Relaxed structures from a DFT study of interstitial H in amorphous In-Ga-Zn oxide (In:Ga:Zn = 2:1:3)

They can include metastable forms and reference structures, such as a clean host or a free molecule. Learned potentials proposed many of the starting structures, and made any amorphous part.

A periodic cell (Ga12HIn24O90Zn36, charge +1), relaxed in r2SCAN:
163
Lattice="12.7144 0 0 0 12.7144 0 0 0 12.7144" pbc="T T T"
O 1.728 3.253 0.119
Zn 10.177 11.015 0.105
O 12.137 11.243 0.303
O 9.1 0.002 0.571
Zn 12.644 9.309 0.634
O 11.824 1.506 0.672
Zn 7.76 9.165 0.691
Zn 9.885 1.841 0.943
Zn 5.293 11.095 0.857
O 1.807 9.384 1.041
O 5.695 0.256 1.087
In 3.43 4.213 1.068
Zn 10.114 7.469 1.127
O 1.865 0.511 1.241
O 2.287 5.994 1.155
Zn 4.609 7.42 1.201
Ga 0.092 12.701 1.233
Zn 0.169 3.02 1.327
O 9.647 9.458 1.287
O 11.707 4.614 1.41
O 6.543 7.832 1.438
In 7.124 5.806 1.451
Ga 0.392 5.999 1.487
O 12.061 7.629 1.551
O 7.068 10.656 1.812
O 5.059 5.485 1.859
In 7.569 0.027 2.083
O 9.02 6.085 2.166
H 4.623 0.545 2.313
O 4.331 10.502 2.501
Zn 2.374 1.569 2.83
O 9.784 2.328 2.861
In 2.578 9.321 2.933
O 6.946 1.875 2.955
O 3.54 3.341 2.977
O 12.222 12.444 2.961
O 0.912 2.838 3.101
In 10.445 4.523 3.09
O 4.328 7.91 3.127
O 4.172 0.747 3.185
In 6.067 9.239 3.189
O 0.481 5.752 3.381
In 9.324 10.125 3.384
Zn 10.641 0.706 3.534
Ga 4.861 6.174 3.62
Zn 12.089 7.853 3.597
O 9.008 12.205 3.595
Zn 5.172 2.475 3.693
O 7.967 8.628 3.764
In 2.052 4.564 3.941
Ga 8.205 2.613 4.024
O 1.191 8.359 4.067
O 10.716 6.431 4.207
O 6.524 6.009 4.306
In 8.559 6.703 4.349
O 8.685 4.388 4.4
O 10.96 9.31 4.367
O 2.206 10.896 4.435
In 4.146 11.672 4.354
Zn 0.009 2.535 4.814
O 3.622 5.63 4.811
O 5.864 10.548 4.842
In 0.373 11.964 4.792
O 11.262 3.7 4.939
O 1.306 1.143 5.209
O 11.205 0.312 5.42
O 5.986 2.974 5.363
O 8.71 1.916 5.646
In 12.118 5.622 5.585
O 1.099 4.275 5.823
O 8.792 10.515 5.87
O 4.266 0.222 5.963
Zn 6.311 4.791 5.958
In 1.488 9.013 5.997
In 9.076 12.606 5.984
Zn 3.863 6.898 6.245
O 8.855 7.438 6.322
In 10.239 8.991 6.303
O 0.073 10.589 6.296
Ga 6.975 10.576 6.301
Zn 5.865 1.392 6.41
In 9.534 3.812 6.386
O 3.582 8.81 6.403
O 0.141 7.333 6.517
Ga 1.896 1.542 6.898
O 7.045 12.396 6.859
O 5.504 6.27 7.122
Zn 11.507 1.054 7.156
O 7.858 4.858 7.243
O 3.062 2.914 7.327
O 10.98 5.109 7.349
Ga 2.072 4.433 7.383
O 6.463 9.228 7.471
O 2.795 6.099 7.735
Ga 3.993 12.478 7.709
In 7.331 7.193 7.76
O 0.318 1.9 7.911
O 10.459 2.633 7.929
Ga 4.642 9.303 7.852
O 2.218 0.054 7.959
O 9.928 12.71 7.975
Ga 12.593 10.372 8.1
O 1.229 9.114 8.238
O 10.893 9.585 8.191
O 5.082 1.131 8.342
In 0.715 6.923 8.489
Zn 11.962 3.653 8.619
O 4.466 10.991 8.63
Zn 6.776 0.304 8.818
Zn 7.273 3.915 8.841
O 0.871 4.734 8.798
Zn 10.046 5.891 8.812
O 7.724 2.027 8.875
Ga 9.435 1.555 8.959
Zn 4.046 2.589 9.119
In 4.463 6.056 9.111
O 8.937 7.506 9.214
O 4.177 8.316 9.336
Zn 1.073 0.751 9.4
O 5.381 4.044 9.421
O 12.419 11.662 9.357
O 11.618 6.88 9.631
Zn 10.459 11.744 9.601
O 6.304 6.87 9.759
Zn 2.405 9.07 9.796
O 2.385 2.385 10.138
O 8.774 4.742 10.058
In 10.496 8.66 10.094
O 7.28 12.046 10.346
O 1.686 7.347 10.364
Zn 4.164 11.482 10.547
O 10.103 0.88 10.566
O 12.009 3.46 10.697
Zn 7.706 10.321 10.716
In 1.404 4.153 10.842
O 3.425 5.162 10.937
O 9.702 10.494 10.9
O 2.313 10.626 10.916
In 8.011 6.598 10.954
Zn 5.442 8.438 10.97
Zn 0.418 11.133 11.184
O 0.656 0.496 11.264
Zn 12.68 7.344 11.293
O 4.212 0.504 11.37
Zn 11.745 1.632 11.38
Zn 5.23 4.324 11.361
O 12.16 9.164 11.392
Zn 8.358 0.465 11.501
O 7.398 8.68 11.542
Zn 8.056 3.588 11.56
O 7.145 1.931 11.799
O 4.969 10.3 11.876
In 10.935 4.828 12.017
Zn 2.58 6.62 11.954
O 9.885 6.725 12.037
In 2.432 1.36 12.056
O 6.875 5.163 12.194
O 0.237 5.686 12.162
O 4.019 7.858 12.226
Ga 5.52 1.377 12.354
Zn 3.125 9.664 12.441
O 4.597 2.966 12.623
O 9.57 3.433 12.682

A periodic cell (Ga12In24O90Zn36), relaxed in r2SCAN:
162
Lattice="12.7144 0 0 0 12.7144 0 0 0 12.7144" pbc="T T T"
O 1.742 3.254 0.111
Zn 10.17 11.028 0.135
O 12.139 11.235 0.337
O 9.112 0.027 0.583
Zn 7.758 9.179 0.612
Zn 12.613 9.282 0.648
O 11.827 1.508 0.672
Zn 5.253 11.183 0.921
O 5.831 0.278 0.995
Zn 9.891 1.858 0.98
O 1.777 9.291 1.038
In 3.451 4.187 1.092
O 2.301 5.976 1.126
Zn 4.607 7.404 1.136
Zn 10.095 7.457 1.116
Ga 0.104 12.707 1.247
O 1.882 0.51 1.272
O 9.648 9.441 1.272
Zn 0.219 2.987 1.363
O 11.737 4.58 1.414
In 7.121 5.809 1.445
O 6.544 7.829 1.357
Ga 0.417 5.978 1.507
O 12.045 7.587 1.553
O 7.097 10.64 1.74
O 5.059 5.493 1.824
In 7.561 0.002 2.133
O 9.029 6.044 2.141
O 4.284 10.476 2.497
Zn 2.46 1.434 2.947
O 9.726 2.345 2.89
In 2.552 9.284 2.929
O 6.915 1.832 2.981
O 3.59 3.28 2.959
O 12.219 12.475 2.972
O 0.953 2.731 3.126
In 10.428 4.48 3.07
O 4.332 7.894 3.08
In 6.082 9.222 3.086
O 0.541 5.663 3.383
In 9.261 10.111 3.39
Zn 10.633 0.741 3.522
Ga 4.854 6.161 3.587
Zn 12.033 7.879 3.577
O 9.051 12.199 3.582
O 7.963 8.559 3.69
Zn 5.14 2.27 3.82
O 3.921 0.805 4.003
In 2.097 4.449 3.952
O 1.14 8.318 4.034
Ga 8.053 2.667 4.109
O 6.54 6.007 4.227
O 10.736 6.408 4.175
In 8.582 6.686 4.341
O 8.699 4.403 4.42
O 10.916 9.307 4.36
O 2.153 10.843 4.424
In 4.173 11.56 4.413
O 6.18 10.794 4.476
Zn 12.701 2.502 4.808
O 3.65 5.576 4.791
In 0.363 11.95 4.792
O 11.264 3.69 4.927
O 1.202 1.112 5.344
O 6.199 3.016 5.315
O 11.188 0.338 5.42
In 12.163 5.617 5.535
O 8.654 1.891 5.697
O 1.101 4.242 5.827
O 8.742 10.484 5.825
Zn 6.358 4.859 5.922
In 9.129 12.537 5.945
In 1.461 9.019 5.957
Zn 3.853 6.866 6.218
Ga 6.843 10.687 6.183
O 8.854 7.427 6.32
In 10.199 9.016 6.305
O 0.009 10.578 6.29
In 9.571 3.83 6.379
O 3.503 8.716 6.351
O 0.143 7.325 6.505
O 4.499 11.218 6.459
Zn 6.668 1.725 6.683
O 7.133 12.433 6.859
Ga 1.843 1.568 6.98
O 5.519 6.267 7.08
Zn 11.51 1.052 7.173
O 7.894 4.852 7.223
O 3.041 2.922 7.325
O 11.015 5.114 7.334
O 6.399 9.277 7.313
Ga 2.051 4.437 7.393
O 2.782 6.089 7.721
In 7.273 7.315 7.725
Ga 4.57 9.555 7.691
Ga 4.073 12.369 7.798
O 10.434 2.634 7.933
O 2.308 0.068 7.954
O 0.291 1.865 8.018
O 9.944 12.693 7.962
O 5.097 1.152 8.11
Ga 12.569 10.365 8.1
O 1.217 9.133 8.23
O 10.865 9.594 8.2
In 0.713 6.939 8.476
O 7.635 2.01 8.557
Zn 11.929 3.655 8.651
Zn 10.022 5.937 8.737
Zn 6.649 0.193 8.837
Zn 7.27 3.972 8.837
O 0.85 4.734 8.802
Ga 9.348 1.529 8.884
O 4.617 11.052 8.965
Zn 4.069 2.566 9.059
In 4.448 6.115 9.068
O 8.918 7.532 9.184
O 4.197 8.398 9.189
Zn 1.11 0.684 9.435
O 5.377 4.051 9.373
O 12.427 11.657 9.369
O 11.604 6.898 9.611
Zn 10.458 11.775 9.618
O 6.29 6.901 9.715
Zn 2.451 9.089 9.753
O 8.75 4.745 10.024
O 2.41 2.355 10.13
In 10.479 8.665 10.103
O 1.691 7.372 10.338
O 7.371 12.091 10.328
O 10.051 0.945 10.518
O 12.007 3.46 10.712
Zn 7.72 10.354 10.694
Zn 4.109 11.497 10.74
In 1.417 4.128 10.822
O 3.409 5.166 10.86
In 7.991 6.615 10.918
Zn 5.4 8.508 10.873
O 9.717 10.516 10.914
O 2.275 10.587 10.963
Zn 0.396 11.1 11.212
O 0.645 0.486 11.295
Zn 5.217 4.359 11.307
Zn 12.687 7.345 11.269
O 4.217 0.563 11.402
Zn 11.724 1.629 11.372
O 12.133 9.153 11.411
O 7.38 8.707 11.469
Zn 8.36 0.513 11.55
O 7.112 1.987 11.582
Zn 8.059 3.637 11.574
Zn 2.561 6.59 11.924
In 10.952 4.831 12.039
O 9.867 6.72 12.016
O 4.933 10.268 11.997
In 2.426 1.362 12.083
O 4.027 7.809 12.144
O 6.871 5.196 12.169
O 0.243 5.692 12.153
Ga 5.555 1.438 12.351
Zn 3.111 9.593 12.467
O 4.65 3.03 12.605
O 9.565 3.444 12.697

A periodic cell (Ga12In24O90Zn36), relaxed in HSE06:
162
Lattice="12.7144 0 0 0 12.7144 0 0 0 12.7144" pbc="T T T"
O 1.756 3.25 0.099
Zn 10.175 11.016 0.116
O 12.142 11.238 0.331
O 9.111 0.025 0.568
Zn 7.741 9.179 0.61
Zn 12.62 9.277 0.648
O 11.843 1.505 0.67
Zn 5.257 11.196 0.924
O 5.863 0.282 0.979
Zn 9.909 1.847 0.991
In 3.455 4.184 1.096
O 2.295 5.95 1.13
Zn 10.1 7.444 1.109
O 1.774 9.294 1.066
Zn 4.601 7.405 1.158
O 1.874 0.519 1.26
O 9.638 9.435 1.259
Ga 0.104 12.702 1.251
Zn 0.232 2.986 1.359
O 11.736 4.575 1.441
In 7.119 5.831 1.439
O 6.537 7.834 1.366
Ga 0.413 5.981 1.521
O 12.04 7.585 1.57
O 7.099 10.641 1.746
O 5.068 5.502 1.833
In 7.574 12.711 2.12
O 9.014 6.038 2.152
O 4.29 10.474 2.491
Zn 2.479 1.451 2.928
O 9.75 2.331 2.896
In 2.553 9.309 2.943
O 6.94 1.812 2.986
O 3.602 3.311 2.964
O 12.237 12.47 2.978
O 0.986 2.759 3.116
In 10.429 4.484 3.087
O 4.34 7.908 3.097
In 6.082 9.232 3.088
O 0.556 5.681 3.394
In 9.247 10.099 3.358
Zn 10.63 0.702 3.543
Ga 4.869 6.175 3.591
Zn 12.02 7.89 3.598
O 9.049 12.168 3.562
O 7.96 8.557 3.685
Zn 5.159 2.277 3.82
In 2.114 4.479 3.949
O 3.937 0.812 3.975
O 1.119 8.381 4.042
Ga 8.091 2.645 4.092
O 6.548 6.01 4.233
O 10.73 6.401 4.197
In 8.577 6.685 4.336
O 8.708 4.387 4.411
O 10.863 9.301 4.385
O 2.185 10.881 4.39
In 4.184 11.578 4.396
O 6.164 10.793 4.467
Zn 0.025 2.537 4.789
O 3.651 5.609 4.785
In 0.39 11.949 4.786
O 11.273 3.692 4.925
O 1.188 1.111 5.341
O 6.2 3.013 5.321
O 11.177 0.285 5.428
In 12.166 5.605 5.541
O 8.677 1.877 5.682
O 1.116 4.235 5.814
O 8.671 10.507 5.848
Zn 6.388 4.861 5.917
In 1.462 8.983 5.978
In 9.118 12.526 5.956
Zn 3.864 6.862 6.246
Ga 6.76 10.734 6.2
O 8.797 7.427 6.319
In 10.081 9.039 6.295
O 0.095 10.587 6.286
In 9.579 3.821 6.369
O 3.493 8.72 6.388
O 4.56 11.241 6.447
O 0.256 7.243 6.504
Zn 6.684 1.731 6.671
O 7.127 12.464 6.865
Ga 1.84 1.57 6.966
O 5.54 6.273 7.093
Zn 11.505 1.046 7.154
O 7.914 4.818 7.206
O 3.032 2.919 7.319
O 11.008 5.113 7.325
O 6.381 9.305 7.346
Ga 2.054 4.438 7.384
O 2.814 6.062 7.744
In 7.246 7.356 7.743
Ga 4.554 9.536 7.728
Ga 4.074 12.363 7.791
O 2.315 0.076 7.929
O 10.443 2.634 7.919
O 0.289 1.858 8
O 9.933 12.701 7.959
O 5.087 1.137 8.139
O 10.862 9.583 8.137
Ga 12.564 10.354 8.073
O 1.186 9.104 8.244
In 0.719 6.919 8.492
O 7.647 2.022 8.552
Zn 11.938 3.65 8.646
Zn 10.001 5.939 8.724
Zn 6.668 0.236 8.848
Zn 7.27 3.985 8.83
O 0.861 4.727 8.8
Ga 9.357 1.541 8.872
Zn 4.067 2.572 9.044
O 4.512 11.022 8.962
In 4.466 6.103 9.076
O 8.913 7.556 9.184
O 4.19 8.371 9.216
Zn 1.127 0.699 9.416
O 5.375 4.058 9.379
O 12.416 11.624 9.358
O 11.591 6.913 9.583
Zn 10.465 11.804 9.617
O 6.299 6.897 9.72
Zn 2.432 9.069 9.76
O 8.733 4.759 10.017
In 10.498 8.69 10.045
O 2.411 2.356 10.13
O 7.35 12.087 10.333
O 1.662 7.357 10.356
O 10.045 0.954 10.506
O 12.021 3.47 10.714
Zn 7.739 10.348 10.666
In 1.427 4.121 10.818
Zn 4.088 11.493 10.755
O 3.407 5.164 10.863
In 8.004 6.621 10.913
Zn 5.387 8.501 10.904
O 9.722 10.512 10.879
O 2.257 10.563 10.977
Zn 0.389 11.099 11.201
O 0.641 0.489 11.265
Zn 5.225 4.362 11.314
Zn 12.646 7.322 11.261
O 4.195 0.559 11.439
Zn 11.721 1.639 11.371
O 12.094 9.132 11.424
Zn 8.343 0.525 11.542
O 7.373 8.71 11.464
O 7.097 2.002 11.57
Zn 8.068 3.648 11.588
Zn 2.561 6.582 11.927
O 9.859 6.664 12.034
O 4.916 10.272 12.009
In 2.404 1.357 12.074
In 10.967 4.813 12.067
O 6.888 5.21 12.177
O 0.231 5.686 12.172
O 4.011 7.81 12.171
Ga 5.548 1.447 12.354
Zn 3.096 9.592 12.482
O 4.668 3.048 12.623
O 9.596 3.407 12.665

A periodic cell (Ga12HIn24O90Zn36, charge +1), relaxed in r2SCAN:
163
Lattice="12.7144 0 0 0 12.7144 0 0 0 12.7144" pbc="T T T"
O 1.741 3.265 0.115
O 9.555 3.503 0.076
Zn 10.168 11.026 0.136
O 12.136 11.241 0.337
O 9.115 0.032 0.591
Zn 7.743 9.185 0.617
Zn 12.621 9.297 0.628
O 11.823 1.524 0.681
Zn 5.248 11.184 0.94
O 5.812 0.281 1.014
Zn 9.884 1.859 0.986
O 2.33 6.007 1.021
O 1.783 9.279 1.02
In 3.45 4.197 1.093
Zn 4.621 7.389 1.116
Zn 10.096 7.468 1.106
Ga 0.094 12.713 1.242
O 1.871 0.52 1.268
O 9.643 9.439 1.277
Zn 0.234 2.98 1.372
Ga 0.455 6.005 1.375
O 6.549 7.824 1.378
O 11.817 4.616 1.484
In 7.129 5.804 1.47
O 12.067 7.591 1.55
O 5.055 5.484 1.824
O 7.105 10.638 1.774
In 7.557 0.014 2.126
O 9.046 6.054 2.163
O 4.276 10.467 2.509
Zn 2.46 1.396 2.932
O 9.723 2.353 2.901
O 3.609 3.218 2.931
In 2.557 9.253 2.904
O 6.92 1.845 2.966
O 12.218 12.495 2.976
In 10.405 4.464 3.062
O 4.314 7.876 3.07
In 6.074 9.203 3.102
O 0.947 2.748 3.16
O 0.853 5.768 3.32
In 9.218 10.13 3.38
Zn 10.614 0.735 3.515
Zn 11.936 7.968 3.538
Ga 4.858 6.151 3.583
H 1.19 6.681 3.627
O 9.032 12.215 3.594
O 7.962 8.554 3.716
Zn 5.151 2.207 3.803
O 3.898 0.77 4.026
O 1.151 8.171 3.995
Ga 8.025 2.68 4.128
In 2.178 4.281 4.064
O 6.551 5.994 4.205
O 10.818 6.397 4.158
In 8.601 6.682 4.346
O 10.905 9.365 4.346
O 8.704 4.412 4.442
O 2.097 10.755 4.413
In 4.14 11.52 4.43
O 6.145 10.756 4.509
Zn 12.631 2.439 4.808
O 3.661 5.548 4.789
In 0.335 11.94 4.797
O 11.263 3.705 4.936
O 1.194 1.1 5.344
O 6.201 3.002 5.301
O 11.188 0.366 5.425
In 12.091 5.606 5.647
O 8.64 1.894 5.706
O 8.763 10.488 5.816
O 1.075 4.284 5.851
Zn 6.359 4.848 5.915
In 1.466 9.011 5.932
In 9.118 12.549 5.95
Zn 3.857 6.842 6.218
Ga 6.886 10.652 6.178
O 8.896 7.419 6.316
O 3.501 8.687 6.314
In 10.222 9.032 6.309
O 12.694 10.542 6.271
In 9.545 3.805 6.407
O 0.126 7.341 6.503
O 4.383 11.187 6.473
Zn 6.635 1.717 6.697
O 7.112 12.407 6.849
Ga 1.828 1.561 6.985
O 5.526 6.256 7.067
Zn 11.496 1.039 7.205
O 7.884 4.854 7.237
O 3.023 2.925 7.305
O 6.401 9.256 7.294
Ga 2.032 4.436 7.425
O 10.979 5.088 7.383
O 2.777 6.088 7.725
In 7.29 7.298 7.716
Ga 4.57 9.558 7.66
Ga 4.05 12.367 7.807
O 2.288 0.07 7.972
O 0.28 1.873 8.022
O 10.417 2.617 7.956
O 9.931 12.681 7.966
O 5.083 1.154 8.085
Ga 12.576 10.369 8.096
O 1.232 9.147 8.209
O 10.868 9.607 8.207
In 0.725 6.96 8.475
O 7.613 1.992 8.562
Zn 11.913 3.635 8.684
Zn 6.617 0.142 8.821
O 0.825 4.746 8.816
Zn 10.017 5.929 8.791
Ga 9.322 1.509 8.898
Zn 7.278 3.956 8.854
Zn 4.069 2.567 9.05
In 4.464 6.107 9.05
O 4.688 11.08 8.964
O 8.913 7.529 9.194
O 4.202 8.418 9.163
Zn 1.103 0.694 9.446
O 5.383 4.043 9.371
O 12.429 11.667 9.359
O 11.608 6.917 9.601
Zn 10.46 11.767 9.621
O 6.291 6.905 9.704
Zn 2.465 9.119 9.734
O 2.406 2.362 10.122
O 8.753 4.738 10.054
In 10.471 8.673 10.103
O 1.696 7.404 10.327
O 7.376 12.099 10.329
O 10.05 0.942 10.527
O 11.999 3.457 10.735
Zn 7.716 10.362 10.704
Zn 4.14 11.51 10.735
In 1.418 4.13 10.822
O 3.412 5.16 10.818
Zn 5.412 8.527 10.842
In 7.978 6.621 10.93
O 9.715 10.518 10.921
O 2.291 10.603 10.954
Zn 12.694 7.368 11.247
Zn 0.407 11.109 11.203
O 0.648 0.49 11.307
Zn 5.219 4.355 11.302
O 4.227 0.579 11.395
Zn 11.724 1.62 11.377
O 12.135 9.171 11.402
O 7.378 8.712 11.474
Zn 8.359 0.51 11.554
O 7.132 1.997 11.631
Zn 8.065 3.65 11.621
Zn 2.619 6.617 11.852
In 10.942 4.833 12.049
O 9.866 6.723 12.021
O 4.947 10.289 12.005
In 2.437 1.372 12.078
O 0.207 5.703 12.124
O 4.066 7.832 12.124
O 6.866 5.207 12.187
Ga 5.557 1.445 12.364
Zn 3.125 9.602 12.453
O 4.636 3.034 12.597

A periodic cell (Ga12HIn24O90Zn36, charge +1), relaxed in HSE06:
163
Lattice="12.7144 0 0 0 12.7144 0 0 0 12.7144" pbc="T T T"
O 9.588 3.464 0.04
O 1.756 3.258 0.098
Zn 10.172 11.014 0.118
O 12.138 11.243 0.337
O 9.114 0.03 0.576
Zn 7.729 9.182 0.612
Zn 12.623 9.293 0.633
O 11.839 1.521 0.68
Zn 5.251 11.199 0.943
O 5.847 0.287 0.995
Zn 9.903 1.849 1.001
O 2.323 5.975 1.026
In 3.458 4.193 1.09
Zn 4.613 7.388 1.137
Zn 10.101 7.455 1.101
O 1.777 9.28 1.052
O 1.862 0.533 1.259
O 9.634 9.433 1.265
Ga 0.093 12.709 1.25
Zn 0.249 2.982 1.366
Ga 0.449 6.009 1.386
O 6.542 7.828 1.384
O 11.817 4.613 1.511
In 7.127 5.824 1.458
O 12.06 7.591 1.572
O 5.066 5.493 1.834
O 7.106 10.639 1.772
In 7.572 0.006 2.113
O 9.031 6.042 2.174
O 4.277 10.468 2.505
Zn 2.478 1.419 2.914
O 9.75 2.345 2.908
O 3.623 3.25 2.933
In 2.559 9.277 2.92
O 6.946 1.821 2.974
O 12.239 12.494 2.985
O 0.986 2.785 3.149
In 10.409 4.466 3.082
O 4.323 7.891 3.087
In 6.075 9.214 3.097
O 0.864 5.801 3.325
In 9.201 10.118 3.352
Zn 10.613 0.705 3.543
Ga 4.873 6.167 3.586
H 1.184 6.711 3.63
Zn 11.923 7.976 3.569
O 9.034 12.186 3.572
O 7.958 8.548 3.705
Zn 5.169 2.211 3.797
O 3.909 0.775 4.003
In 2.198 4.326 4.048
O 1.143 8.211 4.001
Ga 8.051 2.662 4.122
O 6.556 6 4.216
O 10.808 6.392 4.187
In 8.591 6.679 4.341
O 8.712 4.398 4.436
O 10.846 9.352 4.375
O 2.133 10.78 4.409
In 4.153 11.536 4.416
O 6.138 10.763 4.486
Zn 12.687 2.495 4.797
O 3.665 5.583 4.785
In 0.362 11.945 4.795
O 11.273 3.71 4.939
O 1.181 1.104 5.341
O 6.213 2.998 5.298
O 11.174 0.304 5.435
O 8.668 1.881 5.693
In 12.09 5.596 5.662
O 1.089 4.272 5.83
O 8.678 10.511 5.836
Zn 6.386 4.853 5.91
In 1.471 8.986 5.945
In 9.106 12.536 5.961
Zn 3.866 6.848 6.245
Ga 6.782 10.709 6.196
O 8.833 7.416 6.315
In 10.087 9.055 6.299
O 0.056 10.55 6.26
In 9.55 3.797 6.399
O 3.492 8.7 6.357
O 0.248 7.256 6.499
O 4.502 11.213 6.458
Zn 6.646 1.722 6.687
O 7.109 12.447 6.858
Ga 1.828 1.56 6.973
O 5.544 6.266 7.079
Zn 11.49 1.036 7.181
O 7.897 4.818 7.22
O 3.016 2.921 7.3
O 6.385 9.287 7.332
Ga 2.036 4.436 7.409
O 10.97 5.089 7.377
O 2.806 6.06 7.743
In 7.26 7.337 7.735
Ga 4.555 9.537 7.703
Ga 4.06 12.356 7.798
O 2.3 0.066 7.932
O 10.431 2.619 7.94
O 0.281 1.858 8.007
O 9.918 12.69 7.966
O 5.077 1.137 8.116
O 10.861 9.594 8.142
Ga 12.568 10.352 8.064
O 1.206 9.121 8.22
In 0.74 6.942 8.488
O 7.631 2.01 8.556
Zn 11.926 3.627 8.68
Zn 6.651 0.211 8.841
O 0.838 4.737 8.809
Zn 9.999 5.934 8.783
Ga 9.337 1.525 8.887
Zn 7.277 3.973 8.85
Zn 4.064 2.57 9.039
O 4.544 11.029 8.967
In 4.479 6.096 9.056
O 8.91 7.554 9.193
O 4.195 8.376 9.191
O 12.422 11.632 9.343
Zn 1.111 0.676 9.417
O 5.379 4.048 9.372
O 11.6 6.935 9.57
Zn 10.468 11.799 9.62
O 6.303 6.892 9.709
Zn 2.451 9.102 9.739
O 8.74 4.753 10.045
In 10.488 8.698 10.045
O 2.405 2.354 10.12
O 1.668 7.391 10.344
O 7.345 12.093 10.338
O 10.044 0.953 10.517
O 12.016 3.468 10.735
Zn 7.733 10.355 10.673
In 1.431 4.117 10.813
O 3.408 5.155 10.819
Zn 4.112 11.505 10.758
In 7.993 6.626 10.925
Zn 5.398 8.513 10.875
O 9.717 10.516 10.885
O 2.268 10.578 10.973
Zn 12.654 7.348 11.236
Zn 0.395 11.1 11.197
O 0.64 0.485 11.274
Zn 5.229 4.36 11.304
O 4.204 0.575 11.435
Zn 11.724 1.63 11.377
O 12.095 9.153 11.417
Zn 8.342 0.521 11.546
O 7.371 8.713 11.467
O 7.114 2.011 11.607
Zn 8.075 3.658 11.631
Zn 2.614 6.604 11.855
O 9.859 6.671 12.037
O 4.927 10.288 12.021
In 2.407 1.361 12.066
In 10.958 4.817 12.074
O 0.197 5.702 12.145
O 6.885 5.221 12.191
O 4.046 7.827 12.151
Ga 5.551 1.455 12.364
Zn 3.108 9.596 12.47
O 4.665 3.056 12.614

A periodic cell (Ga12HIn24O90Zn36, charge +1), relaxed in r2SCAN:
163
Lattice="12.7144 0 0 0 12.7144 0 0 0 12.7144" pbc="T T T"
O 1.748 3.262 0.118
O 9.565 3.503 0.058
Zn 10.174 11.034 0.128
O 12.142 11.241 0.331
O 9.121 0.034 0.586
Zn 7.751 9.192 0.617
Zn 12.612 9.295 0.622
O 11.825 1.525 0.679
Zn 5.272 11.19 0.926
O 5.84 0.283 0.995
Zn 9.888 1.866 0.98
O 1.78 9.276 1.017
In 3.461 4.19 1.096
O 2.333 5.995 1.087
Zn 4.631 7.386 1.11
Zn 10.086 7.469 1.091
Ga 0.096 0.001 1.241
O 1.874 0.516 1.276
O 9.653 9.445 1.273
Zn 0.232 2.988 1.369
In 7.135 5.806 1.442
O 6.553 7.831 1.377
O 11.793 4.612 1.482
Ga 0.455 5.997 1.482
O 12.053 7.601 1.556
O 5.072 5.489 1.83
O 7.119 10.645 1.781
In 7.569 0.029 2.126
O 9.038 6.056 2.153
O 4.299 10.501 2.507
Zn 2.454 1.42 2.943
O 9.707 2.348 2.894
O 3.598 3.243 2.948
In 2.601 9.285 2.869
O 6.901 1.839 2.986
O 12.21 12.483 2.97
O 0.945 2.745 3.148
In 10.389 4.46 3.059
O 4.315 7.892 3.06
In 6.088 9.21 3.101
O 0.75 5.811 3.396
In 9.23 10.144 3.372
Zn 10.621 0.752 3.523
Zn 11.841 7.948 3.505
Ga 4.855 6.161 3.584
O 9.035 12.223 3.597
O 7.979 8.565 3.708
Zn 5.129 2.227 3.824
H 1.214 7.15 3.805
O 3.889 0.773 4.03
In 2.129 4.372 3.998
O 1.155 8.178 3.965
Ga 8.009 2.68 4.139
O 6.531 6.028 4.249
O 10.762 6.407 4.173
In 8.577 6.682 4.35
O 8.687 4.413 4.432
O 10.925 9.39 4.354
O 2.091 10.71 4.408
In 4.142 11.528 4.441
O 6.131 10.742 4.529
Zn 12.67 2.468 4.818
O 3.648 5.572 4.782
In 0.324 11.935 4.791
O 11.264 3.702 4.917
O 1.193 1.083 5.343
O 6.197 3.011 5.313
O 11.182 0.353 5.427
In 12.146 5.607 5.568
O 8.644 1.905 5.714
O 1.088 4.238 5.839
O 8.766 10.498 5.812
Zn 6.356 4.854 5.929
In 1.498 9.033 5.97
In 9.116 12.561 5.952
Zn 3.867 6.833 6.231
Ga 6.898 10.648 6.185
O 8.873 7.434 6.316
O 3.518 8.681 6.317
In 10.203 9.032 6.304
O 0.009 10.546 6.278
In 9.568 3.83 6.39
O 0.213 7.323 6.465
O 4.341 11.188 6.483
Zn 6.638 1.726 6.709
O 7.109 12.407 6.848
Ga 1.832 1.554 6.98
O 5.526 6.253 7.093
Zn 11.497 1.053 7.195
O 7.897 4.861 7.231
O 3.032 2.911 7.314
O 11.014 5.119 7.341
O 6.403 9.264 7.307
Ga 2.042 4.423 7.41
O 2.785 6.074 7.728
In 7.284 7.301 7.725
Ga 4.574 9.567 7.671
Ga 4.051 12.376 7.818
O 2.288 0.07 7.983
O 0.284 1.877 8.016
O 10.422 2.641 7.95
O 9.932 12.697 7.966
O 5.09 1.156 8.091
Ga 12.574 10.371 8.101
O 1.227 9.143 8.222
O 10.874 9.596 8.193
In 0.731 6.943 8.465
O 7.615 1.997 8.563
Zn 11.924 3.651 8.67
Zn 6.623 0.138 8.823
Zn 7.277 3.963 8.844
O 0.841 4.738 8.811
Zn 10.029 5.931 8.76
Ga 9.329 1.53 8.893
O 4.712 11.091 8.968
Zn 4.072 2.569 9.053
In 4.456 6.111 9.07
O 8.923 7.531 9.186
O 4.199 8.424 9.167
Zn 1.107 0.713 9.449
O 5.383 4.049 9.372
O 12.424 11.667 9.362
O 11.619 6.912 9.593
Zn 10.458 11.786 9.624
O 6.288 6.916 9.716
Zn 2.458 9.102 9.747
O 8.755 4.745 10.032
O 2.412 2.362 10.13
In 10.484 8.671 10.097
O 1.703 7.381 10.327
O 7.386 12.097 10.33
O 10.054 0.957 10.523
O 12.01 3.471 10.733
Zn 7.727 10.36 10.7
Zn 4.146 11.508 10.736
In 1.426 4.132 10.827
O 3.416 5.163 10.848
In 7.992 6.621 10.918
Zn 5.413 8.522 10.851
O 9.725 10.518 10.914
O 2.294 10.604 10.95
Zn 0.41 11.115 11.2
O 0.648 0.493 11.306
Zn 5.227 4.354 11.304
Zn 12.699 7.351 11.25
O 4.229 0.576 11.402
Zn 11.728 1.634 11.376
O 12.148 9.161 11.396
O 7.388 8.712 11.477
Zn 8.364 0.517 11.551
O 7.137 2.005 11.615
Zn 8.084 3.652 11.595
Zn 2.589 6.6 11.896
O 9.878 6.725 12.008
O 4.948 10.279 12.006
In 2.438 1.368 12.086
In 10.97 4.841 12.068
O 4.048 7.822 12.127
O 6.875 5.208 12.17
O 0.239 5.711 12.165
Ga 5.567 1.449 12.353
Zn 3.122 9.596 12.442
O 4.652 3.036 12.604
